Relaxed surfaces of SiCo3Fe2 (P-3m1)

Miller indices refer to the conventional cell with roughly a = 4.0 Å, c = 4.9 Å. A slab's termination, or an adsorbate's site, needn't be the most stable one. Unless it was free, the lattice is the bulk crystal's, which may come from another functional.

A (01-12) slab (15 Co, 10 Fe and 5 Si atoms, net moment 48.9 μB), relaxed in RPBE:
30
Lattice="4.0216 0 0 0 8.5452 0 0 0 22.2481" pbc="T T F"
Fe 2.011 2.853 7.018
Si 2.011 5.738 7.095
Fe 2.011 8.542 7.052
Co 0 1.407 7.213
Co 0 4.349 7.181
Co 0 7.093 7.224
Co 2.011 1.422 9.101
Fe 0 2.852 9.064
Co 2.011 4.259 9.117
Fe 0 5.696 9.123
Co 2.011 7.139 9.131
Si 0 8.533 9.106
Fe 2.011 0.015 11.114
Co 0 1.435 11.097
Si 2.011 2.839 11.124
Fe 2.011 5.663 11.134
Co 0 7.112 11.124
Co 0 4.243 11.151
Co 2.011 1.419 13.131
Co 2.011 4.256 13.147
Si 0 5.69 13.142
Co 2.011 7.084 13.117
Fe 0 8.527 13.125
Fe 0 2.826 13.184
Co 0 4.271 15.035
Co 0 7.13 15.024
Co 0 1.329 15.067
Fe 2.011 2.826 15.23
Fe 2.011 5.681 15.196
Si 2.011 8.485 15.153

A (01-12) slab with H added as an adsorbate (30 Co, 20 Fe, 1 H and 10 Si atoms, net moment 98.1 μB), relaxed in RPBE with the first 36 atoms held:
61
Lattice="8.0433 0 0 0 8.5452 0 0 0 22.2481" pbc="T T F"
Fe 2.011 2.853 5.768
Fe 6.032 2.853 5.768
Si 2.011 5.738 5.845
Si 6.032 5.738 5.845
Fe 2.011 8.542 5.802
Fe 6.032 8.542 5.802
Co 0 4.349 5.931
Co 4.022 4.349 5.931
Co 0 1.407 5.963
Co 4.022 1.407 5.963
Co 0 7.093 5.974
Co 4.022 7.093 5.974
Fe 0 2.852 7.814
Fe 4.022 2.852 7.814
Co 2.011 1.422 7.851
Co 6.032 1.422 7.851
Co 2.011 4.259 7.867
Co 6.032 4.259 7.867
Fe 0 5.696 7.873
Fe 4.022 5.696 7.873
Co 2.011 7.139 7.881
Co 6.032 7.139 7.881
Si 0 8.533 7.856
Si 4.022 8.533 7.856
Co 0 1.435 9.847
Co 4.022 1.435 9.847
Fe 2.011 0.015 9.864
Fe 6.032 0.015 9.864
Si 2.011 2.839 9.874
Si 6.032 2.839 9.874
Co 0 4.243 9.901
Co 4.022 4.243 9.901
Fe 2.011 5.663 9.884
Fe 6.032 5.663 9.884
Co 0 7.112 9.874
Co 4.022 7.112 9.874
Co 2.006 1.418 11.882
Co 6.037 1.419 11.884
Fe 0 2.831 11.938
Fe 4.022 2.823 11.93
Co 2.012 4.254 11.898
Co 6.033 4.255 11.901
Si 0 5.685 11.864
Si 4.019 5.686 11.894
Co 2.009 7.082 11.868
Co 6.036 7.082 11.87
Fe 4.022 8.528 11.871
Fe 8.042 8.521 11.883
Co 0.003 1.33 13.823
Co 4.024 1.323 13.819
Co 4.017 4.266 13.784
Co 8.035 4.293 13.79
Co 4.017 7.13 13.768
Co 8.039 7.091 13.781
Si 2.003 8.475 13.896
Si 6.041 8.471 13.902
Fe 2.022 2.808 13.975
Fe 6.026 2.818 13.981
Fe 2.023 5.683 13.974
Fe 6.005 5.68 13.965
H 0.286 5.71 14.797

A (01-12) slab with H added as an adsorbate (30 Co, 20 Fe, 1 H and 10 Si atoms, net moment 98.4 μB), relaxed in RPBE with the first 36 atoms held:
61
Lattice="8.0433 0 0 0 8.5452 0 0 0 22.2481" pbc="T T F"
Fe 2.011 2.853 5.768
Fe 6.032 2.853 5.768
Si 2.011 5.738 5.845
Si 6.032 5.738 5.845
Fe 2.011 8.542 5.802
Fe 6.032 8.542 5.802
Co 0 4.349 5.931
Co 4.022 4.349 5.931
Co 0 1.407 5.963
Co 4.022 1.407 5.963
Co 0 7.093 5.974
Co 4.022 7.093 5.974
Fe 0 2.852 7.814
Fe 4.022 2.852 7.814
Co 2.011 1.422 7.851
Co 6.032 1.422 7.851
Co 2.011 4.259 7.867
Co 6.032 4.259 7.867
Fe 0 5.696 7.873
Fe 4.022 5.696 7.873
Co 2.011 7.139 7.881
Co 6.032 7.139 7.881
Si 0 8.533 7.856
Si 4.022 8.533 7.856
Co 0 1.435 9.847
Co 4.022 1.435 9.847
Fe 2.011 0.015 9.864
Fe 6.032 0.015 9.864
Si 2.011 2.839 9.874
Si 6.032 2.839 9.874
Co 0 4.243 9.901
Co 4.022 4.243 9.901
Fe 2.011 5.663 9.884
Fe 6.032 5.663 9.884
Co 0 7.112 9.874
Co 4.022 7.112 9.874
Co 2.007 1.425 11.89
Co 6.03 1.419 11.881
Fe 4.019 2.829 11.927
Fe 8.041 2.824 11.924
Co 2.008 4.252 11.891
Co 6.044 4.254 11.908
Si 4.018 5.686 11.888
Si 8.04 5.688 11.892
Co 2.007 7.074 11.88
Co 6.029 7.089 11.867
Fe 4.019 8.528 11.873
Fe 8.042 8.526 11.877
Co 4.007 1.334 13.815
Co 8.029 1.33 13.813
Co 4.027 4.27 13.785
Co 8.027 4.275 13.806
Co 4.009 7.126 13.771
Co 8.031 7.134 13.775
Fe 6.021 5.689 13.941
Si 2.003 8.493 13.903
Si 6.021 8.489 13.899
Fe 2.015 2.811 13.995
Fe 6.022 2.818 13.982
Fe 2.015 5.697 13.964
H 1.271 4.29 14.903

A (01-12) slab with H added as an adsorbate (30 Co, 20 Fe, 1 H and 10 Si atoms, net moment 98.5 μB), relaxed in RPBE with the first 36 atoms held:
61
Lattice="8.0433 0 0 0 8.5452 0 0 0 22.2481" pbc="T T F"
Fe 2.011 2.853 5.768
Fe 6.032 2.853 5.768
Si 2.011 5.738 5.845
Si 6.032 5.738 5.845
Fe 2.011 8.542 5.802
Fe 6.032 8.542 5.802
Co 0 4.349 5.931
Co 4.022 4.349 5.931
Co 0 1.407 5.963
Co 4.022 1.407 5.963
Co 0 7.093 5.974
Co 4.022 7.093 5.974
Fe 0 2.852 7.814
Fe 4.022 2.852 7.814
Co 2.011 1.422 7.851
Co 6.032 1.422 7.851
Co 2.011 4.259 7.867
Co 6.032 4.259 7.867
Fe 0 5.696 7.873
Fe 4.022 5.696 7.873
Co 2.011 7.139 7.881
Co 6.032 7.139 7.881
Si 0 8.533 7.856
Si 4.022 8.533 7.856
Co 0 1.435 9.847
Co 4.022 1.435 9.847
Fe 2.011 0.015 9.864
Fe 6.032 0.015 9.864
Si 2.011 2.839 9.874
Si 6.032 2.839 9.874
Co 0 4.243 9.901
Co 4.022 4.243 9.901
Fe 2.011 5.663 9.884
Fe 6.032 5.663 9.884
Co 0 7.112 9.874
Co 4.022 7.112 9.874
Co 2.006 1.418 11.881
Co 6.037 1.418 11.881
Fe 0 2.826 11.897
Fe 4.022 2.826 11.935
Co 2.009 4.253 11.901
Co 6.034 4.253 11.901
Si 0 5.684 11.901
Si 4.022 5.684 11.893
Co 2.011 7.086 11.87
Co 6.033 7.086 11.87
Fe 0 8.523 11.879
Fe 4.022 8.527 11.873
Co 0 1.343 13.836
Co 4.022 1.332 13.814
Co 0 4.243 13.802
Co 4.022 4.259 13.789
Co 0 7.136 13.783
Co 4.022 7.132 13.775
Fe 2.016 5.683 13.944
Fe 6.028 5.683 13.944
Si 2.008 8.499 13.905
Si 6.035 8.499 13.905
Fe 2.015 2.813 14.006
Fe 6.028 2.813 14.006
H 0 2.802 14.792

A (01-12) slab with N added as an adsorbate (30 Co, 20 Fe, 1 N and 10 Si atoms, net moment 97 μB), relaxed in RPBE with the first 36 atoms held:
61
Lattice="8.0433 0 0 0 8.5452 0 0 0 22.2481" pbc="T T F"
Fe 2.011 2.853 5.768
Fe 6.032 2.853 5.768
Si 2.011 5.738 5.845
Si 6.032 5.738 5.845
Fe 2.011 8.542 5.802
Fe 6.032 8.542 5.802
Co 0 4.349 5.931
Co 4.022 4.349 5.931
Co 0 1.407 5.963
Co 4.022 1.407 5.963
Co 0 7.093 5.974
Co 4.022 7.093 5.974
Fe 0 2.852 7.814
Fe 4.022 2.852 7.814
Co 2.011 1.422 7.851
Co 6.032 1.422 7.851
Co 2.011 4.259 7.867
Co 6.032 4.259 7.867
Fe 0 5.696 7.873
Fe 4.022 5.696 7.873
Co 2.011 7.139 7.881
Co 6.032 7.139 7.881
Si 0 8.533 7.856
Si 4.022 8.533 7.856
Co 0 1.435 9.847
Co 4.022 1.435 9.847
Fe 2.011 0.015 9.864
Fe 6.032 0.015 9.864
Si 2.011 2.839 9.874
Si 6.032 2.839 9.874
Co 0 4.243 9.901
Co 4.022 4.243 9.901
Fe 2.011 5.663 9.884
Fe 6.032 5.663 9.884
Co 0 7.112 9.874
Co 4.022 7.112 9.874
Co 2.005 1.417 11.87
Co 6.033 1.421 11.878
Fe 0.004 2.822 11.927
Fe 4.014 2.829 11.94
Co 2.003 4.253 11.884
Co 6.035 4.255 11.907
Si 0.008 5.689 11.887
Si 4.014 5.67 11.921
Co 2.003 7.087 11.859
Co 6.032 7.086 11.866
Fe 4.022 8.526 11.862
Fe 8.04 8.527 11.876
Co 0.013 1.34 13.816
Co 4.019 1.306 13.805
Co 4.086 4.269 13.84
Co 7.998 4.276 13.781
Co 0.016 7.113 13.768
Co 4.015 7.159 13.763
Fe 6.039 5.707 13.941
Si 1.998 8.489 13.886
Si 6.05 8.485 13.902
Fe 2.027 2.78 14.027
Fe 6.04 2.79 13.979
Fe 2.032 5.712 14.009
N 2.616 4.261 14.919

A (01-12) slab (30 Co, 20 Fe and 10 Si atoms, net moment 98.4 μB), relaxed in RPBE with the first 36 atoms held:
60
Lattice="8.0433 0 0 0 8.5452 0 0 0 22.2481" pbc="T T F"
Fe 2.011 2.853 5.768
Fe 6.032 2.853 5.768
Si 2.011 5.738 5.845
Si 6.032 5.738 5.845
Fe 2.011 8.542 5.802
Fe 6.032 8.542 5.802
Co 0 4.349 5.931
Co 4.022 4.349 5.931
Co 0 1.407 5.963
Co 4.022 1.407 5.963
Co 0 7.093 5.974
Co 4.022 7.093 5.974
Fe 0 2.852 7.814
Fe 4.022 2.852 7.814
Co 2.011 1.422 7.851
Co 6.032 1.422 7.851
Co 2.011 4.259 7.867
Co 6.032 4.259 7.867
Fe 0 5.696 7.873
Fe 4.022 5.696 7.873
Co 2.011 7.139 7.881
Co 6.032 7.139 7.881
Si 0 8.533 7.856
Si 4.022 8.533 7.856
Co 0 1.435 9.847
Co 4.022 1.435 9.847
Fe 2.011 0.015 9.864
Fe 6.032 0.015 9.864
Si 2.011 2.839 9.874
Si 6.032 2.839 9.874
Co 0 4.243 9.901
Co 4.022 4.243 9.901
Fe 2.011 5.663 9.884
Fe 6.032 5.663 9.884
Co 0 7.112 9.874
Co 4.022 7.112 9.874
Co 2.011 1.416 11.882
Co 6.032 1.416 11.882
Fe 0 2.824 11.932
Fe 4.022 2.824 11.932
Co 2.011 4.252 11.898
Co 6.032 4.253 11.898
Si 0 5.686 11.891
Si 4.022 5.686 11.891
Co 2.011 7.083 11.868
Co 6.032 7.084 11.868
Fe 0 8.525 11.877
Fe 4.022 8.525 11.877
Co 0 1.325 13.82
Co 4.021 1.325 13.82
Co 0 4.266 13.788
Co 4.022 4.266 13.788
Co 0 7.127 13.777
Co 4.021 7.127 13.777
Fe 2.011 5.676 13.943
Fe 6.032 5.676 13.943
Si 2.011 8.482 13.903
Si 6.032 8.481 13.902
Fe 2.011 2.823 13.981
Fe 6.032 2.822 13.981
